Relaxed point defects in Au2InScO4 (P-3m1)

Each is one defect in a periodic cell, named by the atoms that it adds and removes. Nearby atoms may have rearranged, and its site needn't be the most stable one. Unless it was free, the lattice is the bulk crystal's, which may come from another functional.

One O vacancy (Au18In9O35Sc9, charge +2), relaxed in r2SCAN:
71
Lattice="9.8309 0 0 4.9155 8.5138 0 0 0 12.2736" pbc="T T T"
In 4.91 2.829 0.018
In 6.556 5.681 0.025
In 13.094 5.681 0.022
O 9.826 1.893 1.009
O 3.245 1.889 1.08
O 6.568 1.88 1.077
O 4.907 4.729 1.078
O 8.203 4.706 1.086
O 11.447 4.706 1.082
O 6.539 7.596 1.086
O 9.822 7.568 1.065
O 13.101 7.593 1.08
Au 3.169 1.914 3.125
Au 6.651 1.884 3.122
Au 8.238 4.608 3.127
Au 11.43 4.618 3.126
Au 4.909 4.724 3.095
Au 9.831 7.575 3.096
Au 6.474 7.682 3.127
Au 13.148 7.673 3.124
Au 10.01 1.968 3.283
O 4.913 4.73 5.107
O 9.828 7.568 5.124
O 3.234 1.925 5.161
O 6.603 1.925 5.161
O 8.184 4.67 5.162
O 11.474 4.678 5.161
O 6.498 7.595 5.161
O 13.16 7.599 5.16
Sc 3.278 0 6.126
Sc 6.552 0.003 6.119
Sc 4.916 2.832 6.055
Sc 6.558 5.68 6.051
Sc 9.828 5.68 6.127
Sc 13.099 5.682 6.051
Sc 1.775 2.918 6.337
Sc 8.049 2.92 6.346
Sc 4.913 8.35 6.349
O 1.583 0.979 7.053
O 4.915 0.959 7.084
O 8.246 0.98 7.056
O 9.83 3.723 7.055
O 3.357 3.835 7.139
O 6.469 3.835 7.144
O 4.914 6.524 7.144
O 8.179 6.618 7.086
O 11.477 6.619 7.084
Au 1.617 0.958 9.111
Au 4.906 0.955 9.137
Au 8.204 0.958 9.113
Au 9.824 3.765 9.113
Au 8.181 6.618 9.142
Au 11.468 6.616 9.138
Au 3.312 3.814 9.18
Au 6.516 3.809 9.187
Au 4.911 6.59 9.187
O 1.652 0.931 11.153
O 8.168 0.934 11.155
O 4.906 0.954 11.194
O 3.277 3.788 11.221
O 6.547 3.787 11.227
O 9.822 3.807 11.155
O 4.911 6.62 11.228
O 8.178 6.615 11.202
O 11.469 6.612 11.198
In 6.547 -0.001 12.248
In 9.822 0.02 12.245
In 8.201 2.825 12.245
In 11.447 2.827 12.23
In 3.267 0.002 12.255
In 9.824 5.67 12.259

One Sc vacancy (Au18In9O36Sc8, charge -3), relaxed in r2SCAN:
71
Lattice="9.8309 0 0 4.9155 8.5138 0 0 0 12.2736" pbc="T T T"
In 6.556 0.001 -0.001
In 8.194 2.838 -0.001
In 9.831 5.676 0.03
O 3.287 1.899 1.041
O 6.545 1.898 1.043
O 9.832 1.887 1.04
O 4.916 4.719 1.041
O 6.551 7.571 1.04
O 13.111 7.569 1.042
O 8.183 4.726 1.066
O 11.478 4.725 1.064
O 9.83 7.578 1.064
Au 3.294 1.903 3.103
Au 6.537 1.903 3.105
Au 9.836 1.968 3.096
Au 4.919 4.71 3.104
Au 8.19 4.73 3.142
Au 11.473 4.731 3.14
Au 6.621 7.532 3.096
Au 13.04 7.531 3.099
Au 9.834 7.571 3.139
O 3.292 1.903 5.113
O 6.535 1.898 5.116
O 9.835 2.155 5.061
O 4.914 4.71 5.115
O 6.776 7.434 5.062
O 12.885 7.445 5.066
O 8.192 4.73 5.164
O 11.467 4.731 5.162
O 9.831 7.566 5.161
Sc 3.204 0.001 6.126
Sc 6.624 0 6.142
Sc 1.604 2.776 6.139
Sc 8.228 2.776 6.127
Sc 6.516 5.738 6.141
Sc 9.83 5.676 6.097
Sc 13.142 5.739 6.128
Sc 4.915 2.839 6.175
O 4.914 0.949 7.109
O 3.278 3.784 7.108
O 6.553 3.786 7.105
O 1.86 1.071 7.204
O 7.967 1.082 7.208
O 9.83 3.805 7.154
O 4.91 6.359 7.208
O 8.209 6.617 7.153
O 11.454 6.614 7.156
Au 4.91 0.945 9.131
Au 3.272 3.784 9.129
Au 6.551 3.785 9.126
Au 1.705 0.985 9.169
Au 8.122 0.984 9.174
Au 9.824 3.805 9.165
Au 4.906 6.547 9.172
Au 8.205 6.612 9.164
Au 11.449 6.612 9.167
O 1.637 0.945 11.226
O 4.918 0.938 11.205
O 8.198 0.944 11.23
O 3.272 3.789 11.204
O 6.565 3.789 11.203
O 9.832 3.796 11.228
O 4.916 6.628 11.228
O 8.204 6.617 11.226
O 11.461 6.617 11.228
In 4.918 2.838 12.24
In 0.001 0.001 12.271
In 3.276 0.001 12.27
In 1.639 2.837 12.269
In 3.279 5.677 12.272
In 6.554 5.678 12.269

One Au vacancy (Au17In9O36Sc9, charge -1), relaxed in r2SCAN:
71
Lattice="9.8309 0 0 4.9155 8.5138 0 0 0 12.2736" pbc="T T T"
In 9.829 5.674 0
In 9.828 0.043 0.052
In 8.227 2.816 0.054
In 11.43 2.816 0.054
O 3.293 1.889 1.069
O 6.534 1.884 1.067
O 9.828 1.891 1.054
O 4.913 4.728 1.061
O 8.186 4.746 1.073
O 11.473 4.747 1.071
O 6.564 7.556 1.072
O 9.829 7.569 1.058
O 13.09 7.556 1.068
Au 3.297 1.9 3.117
Au 6.533 1.889 3.115
Au 4.916 4.728 3.122
Au 8.19 4.743 3.118
Au 11.482 4.747 3.118
Au 6.565 7.558 3.117
Au 9.832 7.572 3.11
Au 13.095 7.557 3.116
O 3.29 1.897 5.148
O 6.539 1.895 5.146
O 8.186 4.74 5.144
O 11.477 4.739 5.147
O 6.558 7.557 5.144
O 9.83 7.567 5.142
O 13.103 7.556 5.145
O 9.832 1.892 5.214
O 4.915 4.727 5.162
Sc 3.275 0.004 6.118
Sc 6.556 0.002 6.117
Sc 9.831 0.052 6.085
Sc 8.238 2.813 6.073
Sc 11.426 2.815 6.08
Sc 9.832 5.674 6.126
Sc 4.916 2.843 6.17
Sc 3.282 5.674 6.16
Sc 6.551 5.674 6.157
O 1.666 0.932 7.116
O 4.917 0.936 7.115
O 8.166 0.933 7.114
O 3.268 3.782 7.129
O 6.563 3.784 7.127
O 9.83 3.816 7.117
O 4.917 6.632 7.126
O 8.198 6.628 7.114
O 11.464 6.629 7.114
Au 1.662 0.938 9.149
Au 4.914 0.94 9.148
Au 8.167 0.938 9.146
Au 8.193 6.626 9.149
Au 11.465 6.626 9.149
Au 3.259 3.78 9.163
Au 6.569 3.782 9.162
Au 9.829 3.816 9.15
Au 4.917 6.64 9.161
O 1.661 0.933 11.195
O 4.913 0.943 11.199
O 8.168 0.933 11.193
O 3.251 3.77 11.22
O 6.579 3.77 11.221
O 9.83 3.811 11.197
O 4.916 6.649 11.221
O 8.193 6.622 11.203
O 11.466 6.621 11.2
In 3.273 0.001 12.272
In 6.553 0 12.265
In 4.915 2.838 12.26
In 3.276 5.675 12.263
In 6.552 5.675 12.266

One In vacancy (Au18In8O36Sc9, charge -3), relaxed in r2SCAN:
71
Lattice="9.8309 0 0 4.9155 8.5138 0 0 0 12.2736" pbc="T T T"
In 9.832 5.676 0.014
O 8.178 4.723 1.045
O 11.486 4.722 1.045
O 9.833 7.585 1.046
O 3.3 1.905 1.095
O 6.531 1.905 1.094
O 9.831 2.07 1.148
O 4.915 4.703 1.094
O 6.705 7.481 1.145
O 12.964 7.484 1.141
Au 3.297 1.899 3.127
Au 6.541 1.899 3.126
Au 9.835 1.963 3.131
Au 4.919 4.707 3.126
Au 8.184 4.722 3.088
Au 11.484 4.723 3.089
Au 6.617 7.532 3.129
Au 13.048 7.53 3.125
Au 9.835 7.577 3.09
O 8.183 4.724 5.143
O 11.479 4.724 5.143
O 9.832 7.578 5.143
O 3.291 1.899 5.172
O 6.54 1.899 5.173
O 9.832 1.892 5.176
O 4.916 4.713 5.173
O 6.555 7.567 5.174
O 13.105 7.566 5.172
Sc 0 0 6.133
Sc 3.274 0 6.134
Sc 6.557 0 6.136
Sc 1.637 2.835 6.135
Sc 8.195 2.835 6.134
Sc 3.279 5.679 6.135
Sc 6.553 5.679 6.135
Sc 9.831 5.676 6.088
Sc 4.916 2.838 6.181
O 1.641 0.947 7.095
O 4.916 0.936 7.125
O 8.192 0.947 7.093
O 3.268 3.79 7.125
O 6.564 3.79 7.126
O 9.831 3.802 7.096
O 4.915 6.623 7.091
O 8.208 6.615 7.096
O 11.456 6.614 7.096
Au 1.704 0.982 9.142
Au 8.13 0.981 9.139
Au 9.83 3.804 9.143
Au 4.916 6.549 9.136
Au 8.211 6.611 9.142
Au 11.453 6.612 9.142
Au 4.915 0.934 9.179
Au 3.266 3.789 9.179
Au 6.565 3.79 9.181
O 1.786 1.029 11.126
O 8.043 1.034 11.122
O 4.918 6.442 11.119
O 4.917 0.928 11.222
O 3.263 3.79 11.222
O 6.57 3.791 11.224
O 9.833 3.81 11.175
O 8.217 6.609 11.175
O 11.448 6.608 11.173
In 3.199 0 12.271
In 6.635 0 12.269
In 1.6 2.768 12.27
In 4.916 2.838 12.253
In 8.233 2.77 12.27
In 3.319 5.744 12.268
In 6.516 5.744 12.27

One interstitial O atom (Au18In9O37Sc9, charge -2), loosely relaxed in r2SCAN:
73
Lattice="9.8309 0 0 4.9155 8.5138 0 0 0 12.2736" pbc="T T T"
In 9.828 5.673 0.004
In 4.918 2.839 0.06
In 8.2 2.836 0.073
In 6.557 5.681 0.068
O 3.269 1.886 1.036
O 9.852 1.879 1.041
O 11.475 4.73 1.043
O 6.555 7.589 1.039
O 9.833 7.573 1.041
O 13.112 7.569 1.037
O 6.556 1.872 1.117
O 4.902 4.741 1.118
O 8.207 4.739 1.124
Au 3.466 2.005 3.073
Au 9.653 2.016 3.079
Au 11.473 4.745 3.1
Au 6.572 7.354 3.078
Au 9.847 7.56 3.096
Au 13.093 7.556 3.089
Au 6.556 1.903 3.219
Au 4.93 4.723 3.22
Au 8.177 4.719 3.228
O 1.612 0.932 4.759
O 3.614 2.1 5.081
O 9.478 2.139 5.086
O 11.466 4.748 5.115
O 6.588 7.142 5.083
O 9.844 7.559 5.11
O 13.09 7.56 5.103
O 6.551 1.93 5.268
O 4.944 4.712 5.269
O 8.155 4.71 5.278
Sc 0.108 0.064 5.835
Sc 3.152 0.06 5.829
Sc 1.627 2.704 5.832
Sc 6.548 0.021 6.141
Sc 3.288 5.666 6.142
Sc 9.815 5.67 6.143
Sc 4.916 2.842 6.355
Sc 8.181 2.85 6.37
Sc 6.554 5.666 6.367
O 1.639 0.95 7.136
O 4.864 0.872 7.127
O 8.244 0.87 7.123
O 3.188 3.786 7.131
O 9.914 3.792 7.141
O 11.471 6.629 7.12
O 4.872 6.712 7.121
O 8.236 6.7 7.136
O 6.541 3.78 7.301
Au 4.886 0.912 9.146
Au 8.226 0.917 9.143
Au 1.645 0.956 9.133
Au 3.233 3.785 9.149
Au 11.475 6.629 9.146
Au 4.903 6.674 9.141
Au 9.877 3.789 9.157
Au 8.217 6.666 9.153
Au 6.552 3.784 9.295
O 1.643 0.948 11.201
O 4.925 0.963 11.212
O 8.191 0.966 11.211
O 3.297 3.783 11.215
O 9.818 3.784 11.223
O 4.932 6.608 11.209
O 8.188 6.608 11.219
O 11.473 6.622 11.207
O 6.562 3.785 11.318
In 0.003 0 12.246
In 3.28 0.002 12.251
In 6.558 0.008 12.263
In 1.643 2.838 12.254
In 3.288 5.673 12.267

One interstitial O atom (Au18In9O37Sc9, charge -1, atomic moments summing to 0.9 μB), relaxed in r2SCAN:
73
Lattice="9.8309 0 0 4.9155 8.5138 0 0 0 12.2736" pbc="T T T"
In 4.922 2.84 0.055
In 8.204 2.839 0.062
In 6.561 5.682 0.064
O 11.478 4.728 1.047
O 9.836 7.572 1.043
O 13.113 7.569 1.041
O 3.281 1.888 1.066
O 6.561 1.874 1.123
O 9.847 1.884 1.071
O 4.905 4.74 1.122
O 8.213 4.74 1.127
O 6.559 7.587 1.056
Au 3.507 2.012 3.107
Au 9.62 2.013 3.112
Au 11.473 4.734 3.095
Au 6.562 7.341 3.096
Au 9.847 7.56 3.092
Au 13.081 7.552 3.089
Au 6.557 1.902 3.214
Au 4.926 4.727 3.217
Au 8.186 4.724 3.22
O 1.616 0.951 4.666
O 3.613 2.086 5.107
O 9.478 2.108 5.109
O 11.464 4.748 5.108
O 6.562 7.174 5.101
O 9.846 7.556 5.106
O 13.078 7.553 5.102
O 6.549 1.929 5.261
O 4.942 4.71 5.265
O 8.154 4.709 5.267
Sc 0.084 0.053 5.814
Sc 3.174 0.053 5.817
Sc 1.63 2.726 5.83
Sc 3.286 5.665 6.149
Sc 9.813 5.669 6.146
Sc 6.546 0.017 6.152
Sc 4.922 2.846 6.375
Sc 8.176 2.849 6.387
Sc 6.551 5.667 6.373
O 1.634 0.943 7.072
O 4.861 0.872 7.129
O 8.241 0.869 7.125
O 3.182 3.778 7.131
O 9.916 3.785 7.137
O 11.466 6.623 7.122
O 4.869 6.709 7.122
O 8.232 6.704 7.13
O 6.544 3.788 7.304
Au 4.881 0.915 9.149
Au 8.232 0.911 9.146
Au 1.641 0.952 9.092
Au 11.471 6.629 9.147
Au 4.898 6.684 9.143
Au 3.226 3.778 9.152
Au 9.885 3.784 9.157
Au 8.212 6.679 9.151
Au 6.555 3.793 9.298
O 1.646 0.951 11.183
O 4.925 0.965 11.213
O 8.198 0.966 11.212
O 3.297 3.777 11.215
O 9.826 3.779 11.221
O 4.936 6.615 11.21
O 8.189 6.614 11.216
O 11.476 6.621 11.204
O 6.565 3.788 11.316
In 0.009 0.004 12.251
In 3.282 0.005 12.253
In 6.56 0.009 12.262
In 1.647 2.834 12.262
In 3.292 5.673 12.264
In 9.831 5.673 12.272

One interstitial Sc atom (Au18In9O36Sc10, charge +3), loosely relaxed in r2SCAN:
73
Lattice="9.8309 0 0 4.9155 8.5138 0 0 0 12.2736" pbc="T T T"
In 3.298 0 0.039
In 4.923 2.842 0.034
In 8.189 2.845 0.036
In 1.65 2.852 0.04
In 6.563 5.672 0.032
In 9.827 5.675 0.031
In 13.096 5.668 0.033
In 11.453 8.509 0.038
O 3.274 1.89 1.092
O 6.566 1.885 1.092
O 4.916 4.749 1.087
O 8.193 4.73 1.103
O 11.465 4.731 1.104
O 9.83 7.564 1.107
O 9.836 1.969 1.173
O 6.626 7.533 1.172
O 13.028 7.522 1.176
Sc 14.74 8.508 1.527
Au 3.299 1.898 3.138
Au 6.567 1.894 3.138
Au 4.931 4.737 3.136
Au 9.844 2.131 3.233
Au 8.205 4.722 3.152
Au 11.475 4.728 3.155
Au 6.775 7.445 3.231
Au 12.89 7.437 3.235
Au 9.836 7.553 3.157
O 3.278 1.895 5.164
O 6.561 1.891 5.166
O 9.831 1.886 5.227
O 4.916 4.741 5.165
O 8.199 4.734 5.183
O 11.459 4.737 5.183
O 6.549 7.575 5.224
O 9.829 7.558 5.184
O 13.106 7.569 5.226
Sc 4.921 2.846 6.098
Sc 3.297 0.005 6.157
Sc 6.533 0.002 6.158
Sc 9.828 0 6.192
Sc 1.65 2.857 6.156
Sc 8.183 2.857 6.169
Sc 6.563 5.662 6.165
Sc 9.828 5.676 6.211
Sc 13.097 5.661 6.161
O 1.684 0.974 7.154
O 4.916 0.967 7.15
O 8.151 0.96 7.155
O 3.29 3.781 7.151
O 6.55 3.786 7.153
O 9.834 3.78 7.17
O 4.908 6.586 7.154
O 8.189 6.63 7.169
O 11.469 6.626 7.171
Au 7.807 1.105 9.144
Au 2.02 1.157 9.139
Au 4.875 6.218 9.142
Au 4.917 0.965 9.171
Au 3.284 3.79 9.173
Au 6.588 3.807 9.179
Au 9.829 3.781 9.194
Au 8.19 6.624 9.193
Au 11.45 6.613 9.195
In 0.019 0.019 10.329
O 1.716 0.987 11.226
O 4.922 0.954 11.217
O 8.14 0.964 11.234
O 3.286 3.786 11.219
O 6.563 3.789 11.224
O 9.834 3.762 11.243
O 4.909 6.573 11.232
O 8.18 6.634 11.24
O 11.475 6.627 11.241

One interstitial Au atom (Au19In9O36Sc9, charge +1), loosely relaxed in r2SCAN:
73
Lattice="9.8309 0 0 4.9155 8.5138 0 0 0 12.2736" pbc="T T T"
In 9.827 5.675 0.047
In 0.004 0.007 0.117
In 4.925 2.848 0.059
O 3.272 1.893 1.077
O 6.576 1.885 1.08
O 9.848 2.011 1.079
O 8.167 4.719 1.083
O 11.481 4.72 1.087
O 4.917 4.761 1.08
O 6.667 7.53 1.079
O 12.994 7.51 1.076
O 9.825 7.585 1.086
Au 3.28 1.892 3.131
Au 6.597 1.876 3.132
Au 9.91 2.435 3.135
Au 8.12 4.683 3.135
Au 11.489 4.694 3.138
Au 4.924 4.778 3.132
Au 12.521 7.253 3.141
Au 7.081 7.37 3.132
Au 9.811 7.58 3.136
Au 14.658 8.449 3.164
O 3.25 1.873 5.165
O 6.595 1.867 5.163
O 9.851 2.037 5.168
O 8.16 4.707 5.169
O 11.494 4.709 5.17
O 4.917 4.773 5.163
O 6.701 7.506 5.164
O 12.956 7.48 5.18
O 9.829 7.59 5.168
Sc 0.008 0.002 6.002
Sc 4.923 2.84 6.027
Sc 9.829 5.671 6.09
Sc 3.29 0.004 6.246
Sc 1.651 2.843 6.246
Sc 8.193 2.843 6.231
Sc 3.276 5.669 6.248
Sc 6.561 5.668 6.231
Sc 11.465 8.512 6.249
O 1.582 0.91 7.115
O 8.259 0.913 7.111
O 4.921 0.995 7.135
O 3.324 3.762 7.136
O 6.521 3.763 7.134
O 4.923 6.694 7.11
O 9.833 3.825 7.15
O 8.231 6.6 7.152
O 11.423 6.594 7.157
Au 1.578 0.915 9.164
Au 8.254 0.917 9.163
Au 4.925 0.988 9.163
Au 3.316 3.777 9.164
Au 6.524 3.77 9.163
Au 9.833 3.818 9.173
Au 8.223 6.608 9.174
Au 11.426 6.597 9.178
Au 4.919 6.692 9.163
O 1.606 0.93 11.228
O 8.235 0.929 11.233
O 4.924 0.978 11.211
O 3.306 3.781 11.212
O 6.538 3.779 11.212
O 9.835 3.812 11.213
O 8.218 6.615 11.214
O 11.441 6.609 11.216
O 4.919 6.673 11.235
In 3.29 0.015 12.225
In 6.547 0.008 12.23
In 1.655 2.847 12.226
In 8.19 2.845 12.235
In 3.276 5.673 12.233
In 6.557 5.677 12.236

One interstitial In atom (Au18In10O36Sc9, charge +3), loosely relaxed in r2SCAN:
73
Lattice="9.8309 0 0 4.9155 8.5138 0 0 0 12.2736" pbc="T T T"
O 9.878 1.907 1.046
O 6.589 7.601 1.044
O 13.227 7.636 1.021
O 3.31 1.914 1.06
O 6.593 1.889 1.073
O 8.203 4.735 1.067
O 11.472 4.697 1.056
O 4.936 4.764 1.072
O 9.804 7.583 1.058
In 14.015 8.099 2.938
Au 6.604 1.838 3.101
Au 3.354 1.936 3.098
Au 9.915 2.042 3.089
Au 11.399 4.445 3.075
Au 8.172 4.712 3.097
Au 4.902 4.799 3.1
Au 6.719 7.564 3.087
Au 9.546 7.637 3.078
Au 11.93 6.883 3.644
O 3.317 1.914 5.119
O 6.591 1.875 5.118
O 9.881 1.911 5.114
O 8.22 4.747 5.113
O 11.458 4.662 5.111
O 4.923 4.771 5.117
O 6.588 7.603 5.112
O 9.765 7.591 5.114
O 13.264 7.663 5.137
Sc 4.953 2.861 6.111
Sc 8.217 2.869 6.12
Sc 6.589 5.686 6.119
Sc 3.312 0.028 6.162
Sc 6.579 0.054 6.21
Sc 1.68 2.858 6.167
Sc 3.335 5.674 6.207
Sc 9.831 5.679 6.185
Sc 0.063 0.041 6.298
O 1.7 0.984 7.111
O 4.957 0.981 7.109
O 8.219 0.993 7.11
O 3.329 3.807 7.108
O 6.584 3.805 7.08
O 9.847 3.794 7.106
O 4.964 6.629 7.11
O 8.206 6.635 7.108
O 11.497 6.638 7.064
Au 1.71 0.988 9.126
Au 4.965 0.971 9.147
Au 8.198 0.991 9.136
Au 3.327 3.823 9.147
Au 6.58 3.792 9.127
Au 9.842 3.813 9.141
Au 4.959 6.605 9.135
Au 8.217 6.621 9.142
Au 11.489 6.633 9.133
O 1.699 0.979 11.159
O 4.964 0.964 11.197
O 8.199 0.987 11.171
O 3.321 3.816 11.196
O 6.574 3.792 11.187
O 9.85 3.796 11.188
O 4.956 6.605 11.172
O 8.213 6.63 11.187
O 11.495 6.635 11.211
In 0.047 0.027 12.061
In 3.312 0.026 12.202
In 1.679 2.855 12.197
In 8.213 2.856 12.235
In 6.582 5.681 12.233
In 9.843 5.681 12.239
In 6.588 0.011 12.255
In 4.951 2.857 12.252
In 3.305 5.698 12.257

One interstitial In atom (Au18In10O36Sc9, charge +1), loosely relaxed in r2SCAN:
73
Lattice="9.8309 0 0 4.9155 8.5138 0 0 0 12.2736" pbc="T T T"
In 4.881 2.816 0.14
In 9.822 5.67 0.089
In 14.706 8.487 0.064
O 3.137 1.806 1.005
O 6.65 1.846 1.106
O 9.775 1.899 1.108
O 8.164 4.712 1.093
O 11.466 4.695 1.106
O 4.92 4.831 1.109
O 6.536 7.514 1.104
O 13.059 7.538 1.105
O 9.799 7.584 1.102
Au 4.468 2.563 3.101
Au 8.173 4.72 3.142
Au 13.016 7.516 3.144
In 2.341 1.355 3.186
Au 6.905 1.781 3.154
Au 9.655 1.961 3.163
Au 11.479 4.678 3.16
Au 4.971 5.089 3.157
Au 6.527 7.373 3.158
Au 9.785 7.609 3.156
O 6.635 1.85 5.175
O 9.783 1.911 5.198
O 8.131 4.697 5.176
O 11.466 4.669 5.194
O 4.906 4.822 5.178
O 6.543 7.524 5.194
O 13.048 7.535 5.168
O 9.771 7.599 5.19
O 3.113 1.803 5.301
Sc 4.869 2.818 6.034
Sc 9.8 5.663 6.054
Sc 14.694 8.488 6.129
Sc 13.069 5.668 6.219
Sc 11.44 8.491 6.205
Sc 8.16 2.83 6.275
Sc 11.444 2.829 6.338
Sc 6.526 5.658 6.262
Sc 8.169 8.506 6.339
O 4.925 0.988 7.141
O 6.463 3.74 7.142
O 3.311 3.776 7.146
O 11.408 6.596 7.137
O 1.522 0.885 7.184
O 8.177 0.906 7.157
O 9.784 3.828 7.165
O 4.873 6.638 7.156
O 8.199 6.569 7.163
Au 1.526 0.884 9.197
Au 8.179 0.909 9.184
Au 4.934 0.984 9.18
Au 6.47 3.74 9.184
Au 3.316 3.782 9.185
Au 9.801 3.819 9.187
Au 4.876 6.628 9.183
Au 8.205 6.576 9.185
Au 11.417 6.594 9.176
O 1.548 0.893 11.223
O 8.186 0.914 11.225
O 4.926 0.966 11.234
O 6.489 3.745 11.246
O 3.299 3.778 11.237
O 9.812 3.803 11.23
O 4.885 6.625 11.224
O 8.201 6.589 11.229
O 11.432 6.597 11.231
In 8.176 2.833 12.228
In 11.442 2.826 12.214
In 6.541 5.661 12.232
In 8.17 8.492 12.206
In 13.082 5.665 12.269
In 11.449 8.495 12.267

One interstitial In atom (Au18In10O36Sc9, charge +2, atomic moments summing to 0.9 μB), loosely relaxed in r2SCAN:
73
Lattice="9.8309 0 0 4.9155 8.5138 0 0 0 12.2736" pbc="T T T"
O 9.876 1.91 1.039
O 6.595 7.598 1.037
O 13.224 7.632 0.97
O 3.31 1.911 1.056
O 6.589 1.895 1.068
O 8.204 4.735 1.061
O 11.473 4.693 1.056
O 4.938 4.758 1.066
O 9.797 7.584 1.06
In 14.034 8.092 2.935
Au 3.345 1.933 3.101
Au 6.591 1.865 3.104
Au 9.915 2.054 3.096
Au 11.403 4.437 3.086
Au 8.181 4.72 3.095
Au 4.916 4.777 3.101
Au 6.743 7.564 3.093
Au 9.531 7.648 3.089
Au 11.942 6.91 3.543
O 3.313 1.913 5.128
O 6.586 1.885 5.125
O 9.881 1.911 5.13
O 8.222 4.747 5.114
O 11.464 4.665 5.12
O 4.926 4.762 5.122
O 6.595 7.604 5.128
O 9.767 7.595 5.123
O 13.243 7.648 5.214
Sc 4.951 2.86 6.116
Sc 8.217 2.867 6.113
Sc 6.589 5.686 6.109
Sc 3.31 0.027 6.171
Sc 6.588 0.041 6.185
Sc 1.677 2.858 6.169
Sc 3.329 5.689 6.181
Sc 9.835 5.681 6.17
Sc 0.05 0.033 6.3
O 1.697 0.985 7.12
O 4.959 0.979 7.111
O 8.213 1.005 7.115
O 3.325 3.811 7.109
O 6.586 3.807 7.083
O 9.844 3.799 7.106
O 4.975 6.615 7.112
O 8.208 6.629 7.106
O 11.484 6.632 7.077
Au 1.71 0.989 9.132
Au 4.966 0.973 9.147
Au 8.191 1.005 9.135
Au 3.324 3.817 9.145
Au 6.582 3.803 9.129
Au 9.841 3.809 9.14
Au 4.966 6.596 9.132
Au 8.219 6.62 9.14
Au 11.476 6.627 9.138
O 1.701 0.98 11.163
O 4.965 0.964 11.197
O 8.197 0.994 11.167
O 3.321 3.813 11.194
O 6.577 3.794 11.188
O 9.852 3.796 11.187
O 4.963 6.6 11.164
O 8.217 6.629 11.186
O 11.483 6.628 11.209
In 0.047 0.024 12.061
In 3.314 0.025 12.206
In 1.68 2.854 12.207
In 8.213 2.856 12.239
In 6.583 5.682 12.237
In 9.843 5.681 12.249
In 6.587 0.009 12.26
In 4.95 2.856 12.255
In 3.305 5.697 12.255

O in place of one Sc atom (Au18In9O37Sc8, charge -3), loosely relaxed in r2SCAN:
72
Lattice="9.8309 0 0 4.9155 8.5138 0 0 0 12.2736" pbc="T T T"
In 9.832 0.051 0.036
In 6.565 5.69 0.028
In 9.833 5.698 0.019
In 13.095 5.688 0.039
O 3.284 1.918 1.033
O 6.548 1.918 1.033
O 9.832 1.936 1.035
O 6.568 7.607 1.007
O 13.096 7.605 1.017
O 4.917 4.724 1.053
O 8.196 4.737 1.059
O 11.463 4.733 1.061
O 9.831 7.6 1.053
Au 6.71 7.561 3.035
Au 12.956 7.56 3.045
Au 3.299 1.928 3.099
Au 6.535 1.929 3.102
Au 9.837 2.01 3.09
Au 4.921 4.72 3.108
Au 8.205 4.75 3.132
Au 11.46 4.751 3.132
Au 9.834 7.602 3.144
O 6.954 7.468 4.964
O 12.709 7.484 4.979
O 3.305 1.938 5.113
O 6.526 1.937 5.115
O 9.84 2.178 5.051
O 4.913 4.707 5.115
O 8.204 4.771 5.148
O 11.468 4.777 5.149
O 9.831 7.602 5.179
Sc 13.135 5.804 6.036
Sc 3.213 0.042 6.145
Sc 8.233 2.802 6.116
Sc 11.439 2.812 6.125
Sc 9.836 5.724 6.1
Sc 6.541 5.779 6.053
Sc 6.599 0.05 6.159
Sc 4.914 2.885 6.2
O 4.962 7.09 6.542
O 4.909 0.988 7.12
O 3.251 3.809 7.097
O 6.595 3.814 7.086
O 9.834 3.842 7.141
O 1.843 1.114 7.197
O 7.971 1.122 7.206
O 8.18 6.635 7.154
O 11.49 6.641 7.156
O 4.889 5.931 7.476
Au 4.911 0.979 9.132
Au 3.247 3.786 9.119
Au 6.59 3.796 9.108
Au 1.685 1.009 9.16
Au 8.145 1.011 9.166
Au 9.831 3.834 9.151
Au 8.188 6.627 9.161
Au 11.47 6.634 9.164
Au 4.897 6.433 9.369
O 1.63 0.966 11.217
O 4.92 0.965 11.195
O 8.207 0.964 11.221
O 3.274 3.816 11.202
O 6.56 3.816 11.195
O 9.832 3.819 11.213
O 8.201 6.629 11.222
O 11.466 6.628 11.224
O 4.911 6.667 11.346
In 3.283 0.026 12.246
In 4.917 2.858 12.241
In 11.473 2.858 12.247
In 6.553 0.024 12.25
In 8.191 2.859 12.25

O in place of one Au atom (Au17In9O37Sc9, charge -1), loosely relaxed in r2SCAN:
72
Lattice="9.8309 0 0 4.9155 8.5138 0 0 0 12.2736" pbc="T T T"
In 9.821 0.051 0.015
In 8.224 2.822 0.002
In 13.103 5.685 0.005
In 11.424 2.823 0.068
O 6.541 1.888 1.032
O 9.808 1.893 1.021
O 8.177 4.748 1.038
O 6.555 7.56 1.039
O 9.833 7.581 1.041
O 13.086 7.574 1.043
O 3.287 1.892 1.085
O 4.924 4.744 1.059
O 11.466 4.753 1.091
Au 3.29 1.919 3.145
Au 6.467 1.88 3.079
Au 4.932 4.739 3.126
Au 11.508 4.728 3.149
Au 8.188 4.758 3.078
Au 13.053 7.494 3.089
Au 6.581 7.555 3.079
Au 9.843 7.579 3.095
O 9.023 1.362 4.444
O 6.452 1.878 5.117
O 10.117 2.098 5.089
O 8.203 4.756 5.101
O 13.055 7.466 5.125
O 6.592 7.554 5.103
O 9.851 7.571 5.128
O 3.303 1.933 5.187
O 4.941 4.737 5.173
O 11.535 4.719 5.19
Sc 9.834 0.046 5.923
Sc 8.242 2.789 5.897
Sc 3.293 0.013 6.098
Sc 6.574 0 6.118
Sc 9.859 5.664 6.09
Sc 4.956 2.846 6.162
Sc 3.314 5.694 6.175
Sc 6.582 5.679 6.171
Sc 1.716 2.874 6.305
O 8.25 0.975 7.026
O 1.652 0.908 7.101
O 4.932 0.928 7.117
O 6.64 3.762 7.078
O 9.816 3.809 7.102
O 8.229 6.632 7.096
O 11.467 6.631 7.12
O 4.949 6.697 7.086
O 3.338 3.806 7.189
Au 1.648 0.924 9.135
Au 4.91 0.945 9.144
Au 8.203 0.962 9.071
Au 6.599 3.772 9.121
Au 9.815 3.816 9.133
Au 8.209 6.634 9.132
Au 11.461 6.628 9.147
Au 4.922 6.678 9.13
Au 3.28 3.796 9.213
O 8.166 0.938 11.13
O 1.664 0.948 11.182
O 4.904 0.96 11.192
O 6.566 3.776 11.185
O 9.841 3.824 11.18
O 8.2 6.635 11.184
O 11.468 6.617 11.194
O 4.904 6.652 11.192
O 3.247 3.779 11.251
In 6.555 0.009 12.227
In 6.55 5.683 12.225
In 3.272 0.012 12.264
In 4.912 2.846 12.271
In 9.831 5.681 12.269
